Relaxed structures: amorphous Sn29In28Al25Zn18 oxide

A learned potential made each cell by melting and quenching, and DFT then relaxed it at 0 K.

A cell of the glass, with its volume free (Al9In11O59Sn11Zn7), relaxed in r2SCAN+rVV10:
97
Lattice="10.5656 0 0 0 10.5656 0 0 0 10.5656" pbc="T T T"
O 1.847 1.424 0.087
O 8.544 8.688 0.152
O 4.584 1.186 0.614
O 5.49 9.089 0.591
O 0.2 4.143 0.803
O 10.452 7.189 0.788
Sn 4.145 7.562 1.043
O 7.439 1.443 1.164
O 0.247 10.067 1.213
O 5.287 4.242 1.265
In 6.999 5.522 1.436
Sn 1.161 5.785 1.438
Al 4.713 10.311 1.557
Zn 5.788 2.398 1.72
Sn 9.331 8.585 1.987
In 1.466 1.446 2.136
O 2.993 6.252 2.073
O 3.488 9.16 2.156
Zn 8.75 2.202 2.332
O 8.261 4.071 2.368
O 2.738 3.125 2.547
O 5.535 6.683 2.64
O 8.265 6.799 2.608
O 5.249 0.334 3.101
In 4.119 4.755 3.06
O 10.339 1.709 3.167
O 7.649 9.233 3.156
O 0.488 6.055 3.324
O 5.47 3.01 3.646
O 10.351 9.02 3.626
Zn 3.773 2.061 3.829
O 2.436 0.558 3.88
In 9.191 5.191 3.9
O 7.947 1.127 4.02
Sn 6.865 7.444 4.085
Al 6.626 10.415 4.124
In 3.819 9.44 4.249
In 9.871 0.265 4.645
In 0.944 7.677 4.648
O 2.991 7.645 4.827
O 3.184 4.863 4.946
O 5.824 8.955 4.902
Sn 6.991 2.567 5.04
O 7.489 4.45 5.063
O 8.487 6.927 5.212
O 5.645 6.27 5.468
O 5.972 0.895 5.584
Al 2.012 0.732 5.663
O 10.283 4.816 5.734
O 0.457 1.723 5.869
O 3.033 2.266 5.882
O 1.1 9.788 5.861
In 1.592 3.872 6.099
Sn 3.74 6.342 6.215
O 3.632 10.493 6.159
Al 6.351 4.917 6.441
Al 4.561 1.578 6.498
O 5.614 3.233 6.539
O 9.117 9.975 6.469
O 0.284 7.542 6.614
O 8.203 2.244 6.792
Sn 9.389 6.204 6.924
Al 0.061 9.284 7.231
O 2.291 5.46 7.348
O 7.68 5.338 7.576
Zn 7.695 9.632 7.619
Sn 9.941 1.87 7.666
O 3.296 7.732 7.654
O 5.211 5.556 7.857
In 4.289 9.498 7.882
Zn 6.616 2.152 7.971
O 0.772 3.24 7.973
O 4.886 1.085 8.192
O 8.51 7.736 8.233
O 6.133 8.67 8.297
O 0.192 0.191 8.407
O 10.341 5.948 8.849
Sn 1.825 6.812 8.796
Sn 6.702 6.759 8.762
O 0.426 8.417 8.942
O 7.563 0.529 9.053
O 3.454 3.03 9.237
O 2.949 10.39 9.155
O 9.297 2.611 9.547
O 6.596 3.201 9.617
Al 3.715 1.352 9.664
In 4.813 4.428 9.744
Al 9.482 7.399 9.792
In 1.506 3.414 9.869
Zn 9.341 4.512 9.942
Al 7.766 1.958 10.115
Sn 1.239 9.96 10.087
O 2.29 5.396 10.197
O 8.073 6.021 10.222
Zn 7.021 9.751 10.313
O 5.393 6.455 10.351
O 2.562 8.03 10.366

A cell of the glass, with its volume free (Al10In10O59Sn11Zn7), relaxed in r2SCAN+rVV10:
97
Lattice="10.744 0 0 0 10.744 0 0 0 10.744" pbc="T T T"
O 7.013 8.386 0.263
O 6.747 0.536 0.487
O 7.087 3.692 0.474
O 1.913 4.228 0.476
Sn 10.635 10.516 0.65
In 6.289 6.44 0.847
Sn 8.9 4.672 0.911
O 2.526 7.22 1.03
O 2.941 1.851 1.288
O 9.951 8.664 1.315
Sn 5.805 9.634 1.253
O 1.722 10.042 1.304
Zn 6.94 2.032 1.627
O 4.402 5.37 1.595
O 10.562 5.71 1.708
O 10.198 3.228 1.761
Zn 0.674 7.46 1.801
Al 0.872 4.283 1.874
O 9.551 0.557 2.072
O 5.145 7.809 2.087
Al 2.797 0.388 2.182
O 7.797 5.722 2.26
In 3.939 3.485 2.355
Al 3.702 6.847 2.351
O 4.342 10.373 2.469
O 5.406 2.158 2.715
Al 9.642 2.055 2.958
O 6.893 9.924 2.999
O 8.027 2.604 3.127
O 1.944 3.746 3.147
Zn 8.81 9.447 3.063
O 2.008 0.623 3.728
O 0.964 7.845 3.669
O 3.052 6.373 3.911
Sn 8.669 5.995 4.035
O 10.192 10.044 4.298
Sn 5.296 10.119 4.261
O 4.57 3.935 4.429
In 6.414 2.891 4.452
O 8.343 7.865 4.456
O 10.455 2.216 4.6
Sn 1.438 9.536 4.619
O 10.473 5.582 4.672
O 3.475 9.283 4.726
In 1.855 2.501 4.806
Al 1.328 6.464 4.839
O 7.702 4.611 5.055
Al 3.722 5.24 5.129
O 5.617 1.037 5.304
Zn 9.244 3.572 5.663
O 2.05 4.939 5.705
O 5.952 8.809 5.663
Sn 9.769 0.499 5.832
O 8.21 1.87 5.923
Al 7.642 8.383 6.009
O 1.686 7.739 6.18
O 4.604 6.202 6.252
O 1.017 10.575 6.259
In 3.872 8.205 6.435
O 2.875 2.312 6.497
O 8.336 9.943 6.454
In 6.835 0.718 6.988
O 7.718 7.072 7.241
O 9.888 4.176 7.361
O 4.246 10.39 7.381
Al 3.922 1.395 7.507
Zn 1.775 4.538 7.529
O 10.231 1.094 7.703
In 5.842 6.306 7.872
O 5.498 2.134 7.959
O 7.106 4.565 8.101
Zn 1.163 7.501 8.158
In 1.259 0.112 8.295
O 4.713 7.996 8.321
Sn 8.861 5.607 8.382
O 2.344 6.037 8.612
O 1.262 3.158 8.681
O 10.065 7.16 8.722
O 6.661 10.262 8.701
Al 5.011 9.639 8.808
Sn 10.032 2.657 8.867
O 2.973 1.044 9.006
O 8.04 1.993 9.184
Sn 6.142 3.408 9.434
O 1.311 9.099 9.35
Al 7.726 0.362 9.812
O 5.392 5.704 9.826
O 9.726 4.3 9.895
O 4.178 3.45 10.009
O 9.225 10.198 9.953
Sn 2.365 2.487 10.239
In 8.945 8.124 10.247
O 0.469 1.36 10.26
In 3.326 5.555 10.34
O 8.148 6.156 10.344
O 4.438 9.666 10.475
Zn 2.695 8.898 10.699

A cell of the glass, with its volume free (Al9In11O59Sn11Zn7), relaxed in r2SCAN+rVV10:
97
Lattice="10.7369 0 0 0 10.7369 0 0 0 10.7369" pbc="T T T"
In 7.165 10.252 0.288
O 2.843 5.639 0.404
In 4.926 5.622 0.488
O 3.609 1.336 0.599
O 0.194 6.173 0.672
Zn 8.117 2.758 0.752
In 8.802 5.934 0.919
In 1.082 8.153 0.888
O 5.235 9.707 0.917
O 6.589 1.501 1.28
O 0.456 1.65 1.506
O 2.42 9.712 1.49
Sn 1.479 4.871 1.628
O 8.748 10.182 1.603
O 4.95 3.8 1.666
O 8.523 4.168 1.987
O 5.031 6.782 2.191
O 7.886 7.226 2.172
In 2.348 0.96 2.26
O 10.728 8.256 2.637
O 2.057 6.588 2.732
O 2.351 3.397 2.784
Zn 8.841 8.669 2.844
In 10.047 0.456 2.897
Zn 4.946 9.817 2.879
Al 6.853 1.511 3.048
O 0.058 5.132 3.166
Al 3.686 6.918 3.284
O 4.103 0.867 3.442
O 8.603 1.94 3.392
Zn 6.535 6.818 3.376
Sn 4.256 3.648 3.552
Al 0.45 6.867 3.663
O 6.576 10.663 3.73
Sn 9.374 3.806 3.764
O 1.113 0.616 3.953
O 6.105 2.844 4.05
O 4.032 8.461 4.036
O 4.111 5.509 4.356
Zn 1.554 2.403 4.542
O 9.274 9.844 4.525
O 9.59 7.008 4.725
O 1.272 7.669 5.033
Al 4.247 1.147 5.172
O 3.364 2.703 5.185
O 10.724 3.236 5.164
O 8.141 4.489 5.202
O 6.714 6.84 5.261
Zn 7.586 10.55 5.36
Sn 10.383 8.691 5.715
In 2.848 8.887 5.715
Sn 6.922 3.041 6.048
O 8.227 1.485 6.246
In 5.024 6.131 6.234
O 5.585 1.524 6.297
Sn 8.425 6.297 6.265
O 3.804 10.604 6.273
O 5.376 4.182 6.683
O 1.089 9.483 6.842
O 6.752 9.614 6.874
O 3.727 7.49 7.011
In 0.472 3.872 7.073
O 9.006 8.113 7.119
O 10.146 5.638 7.204
Sn 5.355 0.078 7.753
Zn 4.119 3.129 7.752
O 7.886 3.457 7.833
O 7.135 6.086 7.945
O 2.301 3.738 7.967
Al 8.05 9.379 8.088
O 9.453 10.46 8.106
Sn 8.683 1.607 8.279
O 10.614 2.3 8.261
O 1.999 6.213 8.754
Al 3.296 7.538 8.756
In 0.568 9.738 8.8
O 4.658 1.603 8.883
O 4.363 9.517 8.864
O 7.114 0.375 8.988
In 10.659 6.38 9.149
Al 7.554 4.649 9.153
Al 6.496 7.142 9.297
Al 2.552 4.671 9.54
O 4.779 6.926 9.461
O 7.407 8.586 9.532
O 4.251 4.082 9.695
O 1.616 0.457 9.772
O 9.19 5.006 9.775
O 2.317 8.575 9.844
O 10.383 8.287 9.94
Sn 0.445 1.997 10.247
O 6.827 3.361 10.158
O 9.186 1.684 10.306
O 6.916 5.913 10.497
O 1.293 3.765 10.558
Sn 3.509 10.168 10.561
Sn 5.111 2.509 10.722

A cell of the glass, with its volume free (Al10In10O59Sn11Zn7), relaxed in r2SCAN+rVV10:
97
Lattice="10.5494 0 0 0 10.5494 0 0 0 10.5494" pbc="T T T"
O 6.814 8.54 0.046
O 1.236 1.771 0.111
Zn 0.679 10.388 0.181
O 4.351 6.871 0.291
O 9.29 6.477 0.414
Al 5.904 0.118 0.491
In 9.934 2.909 0.463
O 1.452 7.146 0.525
Sn 3.222 2.132 0.565
Zn 8.711 8.263 0.728
O 5.208 1.785 0.806
O 7.816 3.317 0.909
Al 0.258 5.799 1.062
Al 5.478 7.991 1.091
O 7.337 0.578 1.429
O 3.162 3.956 1.408
O 5.023 9.602 1.566
Sn 4.759 5.274 1.745
O 2.954 0.721 1.953
O 0.208 4.251 2.023
Al 1.35 8.125 2.017
O 0.409 9.606 1.999
O 9.984 1.594 2.18
Sn 6.509 2.253 2.353
O 5.94 6.913 2.421
O 8.228 8.506 2.572
O 2.912 8.582 2.615
O 0.641 6.649 2.767
In 8.811 10.487 2.87
In 1.201 0.838 3.044
O 5.782 4.037 2.975
Al 3.988 10.107 2.971
Zn 9.54 3.197 3.236
In 1.928 4.399 3.268
O 3.633 5.642 3.411
O 5.07 1.103 3.662
O 7.919 2.098 3.761
Sn 6.957 7.945 4.042
O 1.802 2.545 4.082
O 4.997 8.943 4.211
In 3.285 7.5 4.304
O 10.417 0.086 4.547
O 2.77 10.499 4.525
O 9.542 4.394 4.694
O 7.646 9.887 4.7
Zn 5.328 4.894 4.752
In 10.386 6.508 4.754
Zn 3.456 1.882 4.882
O 8.477 7.104 5.112
O 1.367 7.972 5.117
O 1.395 5.058 5.326
In 5.819 0.103 5.413
Zn 8.088 3.076 5.477
O 5.965 6.744 5.453
O 4.079 3.592 5.697
Sn 1.305 9.823 5.787
In 8.923 0.393 6.09
O 6.68 4.21 6.147
O 3.606 6.523 6.112
Al 0.033 3.969 6.164
O 9.785 2.35 6.38
O 7.073 1.552 6.473
O 4.48 1.13 6.761
In 7.632 5.993 6.772
Al 4.789 7.613 6.82
O 5.841 9.048 6.814
Sn 2.874 4.856 6.904
O 9.733 5.353 7.033
O 10.267 9.599 6.962
O 1.906 0.529 7.245
Sn 5.51 2.867 7.226
O 1.376 3.659 7.383
O 3.369 8.651 7.61
O 4.519 4.397 8.089
O 8.115 10.097 8.125
O 8.328 7.55 8.205
Sn 3.603 0.025 8.328
O 5.578 6.953 8.3
Al 9.604 8.871 8.401
In 1.014 1.983 8.467
O 0.323 7.49 8.473
Zn 7.955 1.403 8.585
Sn 6.672 8.766 8.613
O 2.901 6.022 8.735
O 7.837 4.951 8.874
O 6.498 2.555 8.955
Sn 9.625 5.877 9.012
O 3.321 1.879 9.124
O 9.631 1.972 9.194
Al 4.63 5.775 9.312
Sn 2.133 7.765 9.257
O 5.387 10.279 9.347
O 2.354 9.677 9.812
Al 7.004 3.899 10.001
O 0.285 4.676 10.072
O 9.752 9.392 10.071
O 5.539 4.734 10.504

A cell of the glass, with its volume free (Al10In12O62Sn11Zn7), relaxed in r2SCAN+rVV10:
102
Lattice="10.8221 0 0 0 10.8221 0 0 0 10.8221" pbc="T T T"
In 6.022 3.153 0.272
O 2.71 0.226 0.387
Al 0.793 6.265 0.406
O 10.751 10.149 0.423
O 7.29 4.705 0.488
O 10.627 4.841 0.472
O 8.259 0.453 0.594
Zn 6.376 0.182 0.86
O 1.577 2.988 1.114
In 3.231 4.432 1.127
O 2.909 8.352 1.222
O 9.664 2.518 1.287
In 4.97 7.982 1.264
O 9.182 8.322 1.683
O 4.194 2.711 1.787
Al 0.025 3.624 1.754
In 2.665 1.351 2.107
O 6.806 1.864 2.062
Al 7.099 5.393 2.073
O 0.643 6.685 2.111
O 6.023 9.608 2.101
Al 10.306 9.66 2.107
Al 8.598 1.479 2.17
O 6.504 7.016 2.251
O 5.775 4.34 2.6
O 3.598 5.972 2.701
O 8.616 5.218 2.89
O 9.392 0.009 3.048
Sn 2.248 7.559 2.999
O 0.96 9.26 3.005
Al 5.479 2.433 3.053
In 7.684 8.461 3.23
O 0.365 4.234 3.346
O 4.467 0.995 3.667
Sn 10.262 6.117 3.702
O 1.482 1.153 3.76
Zn 5.053 10.013 3.78
O 8.713 2.158 3.959
O 3.386 9.005 3.953
Sn 4.621 4.945 4.252
O 9.332 7.835 4.389
O 1.25 6.708 4.576
O 5.798 3.07 4.719
O 3.205 3.496 4.673
In 7.867 3.922 4.733
Sn 1.853 10.119 4.7
Al 9.554 0.757 4.778
In 1.124 3.061 4.872
O 6.42 5.641 4.916
O 6.317 8.944 4.854
O 9.462 5.223 5.29
O 3.87 6.337 5.54
O 0.063 10.217 5.522
In 4.22 1.902 5.705
O 8.501 10.509 5.688
O 10.524 1.901 5.958
In 5.751 7.197 6.104
O 2.688 0.43 6.187
O 2.118 8.514 6.369
In 9.811 8.545 6.399
O 5.828 0.84 6.516
O 1.127 4.47 6.463
Sn 2.01 6.441 6.475
Sn 6.918 9.986 6.648
O 8.188 3.796 6.885
Sn 10.086 4.951 7.106
O 0.029 6.824 7.212
O 7.807 8.15 7.167
In 0.399 0.513 7.397
O 5.358 8.851 7.451
O 4.69 3.104 7.6
In 3.35 9.584 7.629
Zn 6.436 4.278 7.714
O 6.094 6.102 7.892
O 2.998 5.548 8.067
O 10.046 9.748 8.185
Zn 8.759 2.545 8.256
O 7.483 0.228 8.419
O 4.092 0.459 8.534
Sn 5.818 1.409 8.507
Al 3.493 3.95 8.673
O 10.042 4.085 8.875
O 1.667 10.729 8.924
Sn 7 7.517 8.983
O 10.141 1.498 9.08
O 7.013 2.947 9.103
O 2.329 2.673 9.188
O 2.843 8.393 9.264
Zn 3.699 6.671 9.512
Al 2.869 1.035 9.63
Sn 9.109 10.67 9.742
O 8.584 6.559 9.809
Zn 0.506 2.952 9.98
O 8.029 8.951 10.083
O 4.43 4.246 10.166
O 5.395 7.448 10.176
Zn 8.907 4.719 10.376
O 0.201 7.701 10.436
O 5.356 1.282 10.492
Sn 1.654 9.312 10.538
O 2.396 5.877 10.8
Al 9.272 7.879 10.782

A cell of the glass, with its volume free (Al9In11O61Sn12Zn7), relaxed in r2SCAN+rVV10:
100
Lattice="10.5701 0 0 0 10.5701 0 0 0 10.5701" pbc="T T T"
Sn 0.799 2.207 0.013
Sn 4.148 1.021 0.296
O 8.997 6.983 0.676
O 6.015 10.423 0.713
In 4.586 8.661 0.82
In 10.147 9.047 0.819
O 0.503 0.441 0.914
O 2.63 2.391 0.947
O 6.348 7.575 0.876
O 5.599 2.274 1.022
Sn 9.767 5.219 1.3
O 1.28 6.022 1.337
Sn 6.178 4.191 1.63
O 4.149 4.591 1.558
O 8.234 1.283 1.684
O 0.211 3.346 1.681
O 8.335 3.882 1.801
O 3.601 10.447 1.903
Sn 7.749 7.479 2.316
O 1.071 8.697 2.316
Sn 6.436 1.044 2.444
O 8.781 9.268 2.442
Al 9.357 2.436 2.588
In 1.611 0.193 2.682
O 3.884 7.889 2.749
In 2.55 3.768 2.761
Sn 2.029 7.12 2.949
O 6.549 5.691 2.971
O 9.307 6.334 3.117
O 10.315 1.026 3.397
O 6.17 2.989 3.359
O 6.699 8.238 3.814
O 3.076 2.099 3.853
O 3.179 5.613 3.932
Zn 4.04 9.602 3.877
Al 9.288 10.231 3.9
O 5.461 0.333 3.981
O 8.857 2.986 4.233
In 5.073 6.769 4.236
O 1.082 4.268 4.285
Zn 4.815 2.142 4.633
O 2.273 10.028 4.602
In 7.256 4.345 4.675
O 7.847 0.146 4.845
O 1.234 7.02 4.8
O 10.074 9.122 4.981
In 9.522 7.094 5.076
Al 6.612 9.252 5.329
Zn 2.293 1.341 5.435
Al 1.971 5.455 5.376
O 4.826 8.563 5.437
Sn 10.196 3.587 5.612
O 6.066 5.739 5.733
O 8.884 5.222 5.758
O 6.097 2.69 5.988
In 1.32 8.826 6.073
O 0.65 1.936 6.157
O 7.721 8.028 6.288
Sn 7.398 1.275 6.618
O 3.079 5.912 6.687
O 6.123 10.328 6.75
O 0.833 4.776 6.771
O 3.091 0.618 7.041
O 3.222 3.253 6.969
O 10.426 7.419 7.021
Zn 4.335 9.76 7.002
O 8.902 2.739 7.108
Al 7.013 6.438 7.143
O 8.616 0.055 7.608
In 5.237 3.562 7.747
O 2.845 8.564 7.72
In 10.371 1.155 7.839
O 7.013 4.684 7.791
O 0.477 9.726 7.818
Al 2.29 4.601 7.897
Sn 9.08 8.68 7.89
Al 2.772 1.952 8.155
Zn 10.32 5.891 8.245
O 5.777 7.219 8.242
Sn 3.852 6.88 8.29
O 8.349 6.822 8.442
O 6.939 2.002 8.745
O 3.988 4.901 8.828
O 1.697 3.293 9.047
O 1.638 5.973 8.959
Al 1.976 9.646 9
O 1.619 0.894 9.14
Sn 8.163 3.647 9.069
O 4.194 2.214 9.235
O 9.496 1.993 9.696
O 9.736 4.703 9.784
O 8.757 9.375 9.833
O 3.644 9.935 9.82
Zn 7.089 6.663 9.929
O 1.122 8.458 10.076
In 7.767 0.588 10.156
O 6.787 4.683 10.349
O 3.553 7.179 10.324
Zn 3.614 3.929 10.422
Al 1.82 6.893 10.398
